Relaxed structures: I4mm BaSrTi2O6(100) [perovskite (110)] on P21/c Pb2O3(100)

1 cell of BaSrTi2O6(100) on 1 of Pb2O3(100), with [010] along [010]; the film is strained by +1.5% and −1.3% in the plane and +0.2% along its normal. The learned potential PET-MAD placed the film on the substrate, for up to three pairs of terminations. DFT then relaxed up to 6 Å on each side of the interface, with the rest of the substrate held and the rest of the film rigid, and the same atoms of each slab alone.

The interface (7 Ba, 90 O, 32 Pb, 7 Sr and 14 Ti atoms), relaxed in r2SCAN+rVV10:
150
Lattice="5.6587 0 0 0 7.8235 0 0 0 60.48" pbc="T T F"
Pb 4.217 3.003 6.856
Pb 4.272 6.915 6.855
O 0.538 3.888 6.97
O 2.291 7.802 6.966
O 5.07 1.151 8.069
O 3.422 5.063 8.069
Pb 1.425 0.432 8.752
Pb 1.407 4.344 8.752
O 2.553 2.39 8.913
O 0.28 6.3 8.919
O 5.293 3.634 9.996
O 3.198 7.547 9.995
Pb 4.268 1.659 10.09
Pb 4.219 5.57 10.09
O 0.564 0.9 10.703
O 2.264 4.809 10.704
O 3.547 2.048 12.033
O 4.94 5.96 12.033
Pb 1.359 2.694 12.161
Pb 1.47 6.606 12.161
Pb 4.188 0.368 13.708
Pb 4.3 4.28 13.708
O 0.718 1.014 13.837
O 2.111 4.926 13.837
O 3.346 2.185 15.081
O 5.142 6.097 15.081
Pb 1.439 1.354 15.793
Pb 1.39 5.266 15.793
O 0.381 3.303 15.949
O 2.448 7.215 15.949
O 5.278 0.712 16.879
O 3.211 4.623 16.879
Pb 4.219 2.66 17.035
Pb 4.269 6.572 17.035
O 2.313 1.829 17.747
O 0.516 5.741 17.747
O 4.94 3 18.991
O 3.547 6.912 18.991
Pb 1.47 3.647 19.12
Pb 1.359 7.558 19.12
Pb 4.3 1.32 20.667
Pb 4.188 5.232 20.667
O 2.111 1.966 20.796
O 0.718 5.878 20.796
O 5.142 3.138 22.04
O 3.346 7.049 22.04
Pb 1.39 2.307 22.752
Pb 1.439 6.218 22.752
O 0.381 0.343 22.908
O 2.448 4.255 22.908
O 3.211 1.664 23.838
O 5.278 5.576 23.838
Pb 4.269 3.613 23.994
Pb 4.219 7.524 23.994
O 0.516 2.781 24.706
O 2.313 6.693 24.706
O 4.94 0.041 25.95
O 3.547 3.953 25.95
Pb 1.47 0.687 26.079
Pb 1.359 4.599 26.079
Pb 4.188 2.272 27.626
Pb 4.3 6.184 27.626
O 0.718 2.919 27.755
O 2.111 6.83 27.755
O 5.085 0.169 29.036
O 3.377 4.091 29.022
Pb 1.443 3.296 29.681
Pb 1.37 7.215 29.671
O 2.444 1.313 29.896
O 0.374 5.222 29.86
O 5.282 2.589 30.793
O 3.171 6.512 30.824
Pb 4.238 4.544 31.012
Pb 4.236 0.631 31.052
O 2.282 3.749 31.628
O 0.535 7.643 31.623
Pb 1.44 2.027 32.925
O 5.094 4.896 32.893
Pb 1.39 5.942 32.891
O 3.412 0.989 32.97
O 0.11 7.473 34.526
O 2.701 3.455 34.57
Sr 4.204 1.522 35.346
Ba 4.213 5.468 35.36
O 1.341 1.591 35.819
O 1.378 5.487 35.845
Ti 1.55 3.552 35.927
Ti 1.206 7.471 35.919
O 5.383 3.503 36.916
O 3.021 7.519 36.886
O 2.653 3.591 37.331
O 0.072 7.411 37.305
Ti 4.253 3.47 38.479
O 4.179 5.523 38.493
Ti 4.141 7.38 38.476
Ba 1.37 1.569 38.577
O 4.195 1.609 38.576
Sr 1.358 5.471 38.608
O 5.642 3.586 39.835
O 2.74 7.436 39.836
O 2.78 3.549 39.973
O 5.588 7.464 39.965
Sr 4.188 1.54 41.306
O 1.359 1.613 41.305
Ti 1.359 3.481 41.306
O 1.358 5.524 41.305
Ba 4.188 5.469 41.305
Ti 1.359 7.392 41.306
O 2.769 3.555 42.705
O 5.606 3.554 42.705
O 2.776 7.464 42.699
O 5.599 7.466 42.698
Ba 1.359 1.557 44.099
O 4.187 1.612 44.098
Ti 4.188 3.48 44.1
Sr 1.359 5.451 44.099
O 4.188 5.524 44.099
Ti 4.188 7.393 44.099
O 2.77 3.555 45.492
O 5.605 3.553 45.493
O 2.776 7.465 45.499
O 5.599 7.467 45.499
Sr 4.188 1.54 46.893
O 1.359 1.613 46.892
Ti 1.359 3.481 46.893
O 1.358 5.524 46.892
Ba 4.188 5.469 46.893
Ti 1.359 7.392 46.893
O 2.769 3.555 48.292
O 5.606 3.554 48.292
O 2.776 7.464 48.286
O 5.599 7.466 48.285
Ba 1.347 1.566 49.66
O 4.177 1.606 49.698
Ti 4.116 3.51 49.695
Sr 1.362 5.461 49.665
O 4.203 5.514 49.682
Ti 4.249 7.388 49.697
O 0.032 3.594 50.948
O 2.668 7.382 50.944
O 2.925 3.561 51.188
O 5.431 7.476 51.21
O 1.382 1.596 52.438
Sr 4.157 1.582 52.393
Ti 1.055 3.516 52.439
Ti 1.636 7.458 52.431
O 1.338 5.496 52.561
Ba 4.182 5.492 52.649
O 5.405 3.407 53.591
O 2.937 7.563 53.593

The strained slab of I4mm BaSrTi2O6(100) [perovskite (110)] alone (7 Ba, 42 O, 7 Sr and 14 Ti atoms), relaxed in r2SCAN+rVV10:
70
Lattice="5.6587 0 0 0 7.8235 0 0 0 32" pbc="T T F"
O 2.946 3.419 6.518
O 5.418 7.574 6.52
O 1.355 5.499 7.547
Ba 4.182 5.495 7.461
O 1.35 1.587 7.663
Sr 4.185 1.584 7.694
Ti 1.638 3.528 7.666
Ti 1.069 7.464 7.666
O 5.42 3.542 8.883
O 2.949 7.468 8.88
O 2.656 3.61 9.168
O 0.054 7.389 9.169
Ba 1.357 1.575 10.434
O 4.184 1.6 10.397
Ti 4.25 3.526 10.399
Sr 1.349 5.479 10.434
O 4.179 5.508 10.406
Ti 4.116 7.409 10.397
O 5.62 3.568 11.752
O 2.752 7.452 11.759
O 2.77 3.543 11.85
O 5.591 7.478 11.855
Sr 4.183 1.544 13.201
O 1.354 1.616 13.2
Ti 1.354 3.485 13.201
O 1.353 5.528 13.2
Ba 4.183 5.473 13.2
Ti 1.353 7.396 13.201
O 2.764 3.559 14.6
O 5.601 3.558 14.6
O 2.771 7.468 14.594
O 5.594 7.47 14.594
Ba 1.354 1.561 15.994
O 4.182 1.616 15.993
Ti 4.183 3.484 15.995
Sr 1.354 5.455 15.994
O 4.183 5.528 15.994
Ti 4.183 7.396 15.995
O 2.764 3.559 17.387
O 5.6 3.557 17.388
O 2.771 7.469 17.394
O 5.594 7.471 17.394
Sr 4.183 1.544 18.788
O 1.354 1.616 18.788
Ti 1.354 3.485 18.788
O 1.353 5.528 18.787
Ba 4.183 5.473 18.788
Ti 1.353 7.396 18.788
O 2.764 3.559 20.188
O 5.601 3.558 20.188
O 2.771 7.468 20.181
O 5.594 7.47 20.181
Ba 1.342 1.57 21.555
O 4.172 1.609 21.594
Ti 4.111 3.514 21.59
Sr 1.357 5.465 21.56
O 4.198 5.518 21.577
Ti 4.244 7.392 21.592
O 0.027 3.598 22.843
O 2.663 7.386 22.84
O 2.92 3.564 23.084
O 5.426 7.48 23.105
O 1.377 1.6 24.333
Sr 4.152 1.586 24.288
Ti 1.05 3.52 24.334
Ti 1.631 7.462 24.326
O 1.333 5.5 24.456
Ba 4.177 5.496 24.544
O 5.399 3.411 25.486
O 2.932 7.567 25.488
